Relaxed crystal structures

Ag2IBr (R-3m), relaxed in r2SCAN+rVV10:
{"group": "R-3m", "cell": {"a": 4.2, "c": 20.234}, "sites": [["I", "3a", 0, 0, 0], ["Br", "3b", 0, 0, 0.5], ["Ag", "6c", 0, 0, 0.2461]]}

Ag2ICl (R-3m), relaxed in r2SCAN+rVV10:
{"group": "R-3m", "cell": {"a": 4.165, "c": 19.389}, "sites": [["I", "3a", 0, 0, 0], ["Cl", "3b", 0, 0, 0.5], ["Ag", "6c", 0, 0, 0.2418]]}

Ag2IBr (Fd-3m), relaxed in r2SCAN+rVV10:
{"group": "Fd-3m", "origin": 2, "cell": {"a": 11.814}, "sites": [["I", "16c", 0, 0, 0], ["Br", "16d", 0.5, 0.5, 0.5], ["Ag", "32e", 0.2538, 0.2538, 0.2538]]}

AgAuI2 (Ibam), relaxed in r2SCAN+rVV10:
{"group": "Ibam", "cell": {"a": 4.912, "b": 14.95, "c": 6.872}, "sites": [["Ag", "4a", 0, 0, 0.25], ["Au", "4d", 0.5, 0, 0], ["I", "8j", 0.2265, 0.1477, 0]]}

AgCuI2 (P-4m2), relaxed in r2SCAN+rVV10:
{"group": "P-4m2", "cell": {"a": 4.345, "c": 12.88}, "sites": [["I", "1a", 0, 0, 0], ["Cu", "2g", 0, 0.5, 0.1112], ["I", "2f", 0.5, 0.5, 0.2229], ["Ag", "2g", 0, 0.5, 0.6386], ["I", "1d", 0, 0, 0.5]]}

Ag2IBr (I41/amd), relaxed in r2SCAN+rVV10:
{"group": "I4_1/amd", "origin": 2, "cell": {"a": 5.908, "c": 11.803}, "sites": [["I", "4a", 0, 0.75, 0.125], ["Br", "4b", 0, 0.25, 0.375], ["Ag", "8e", 0, 0.25, 0.1332]]}
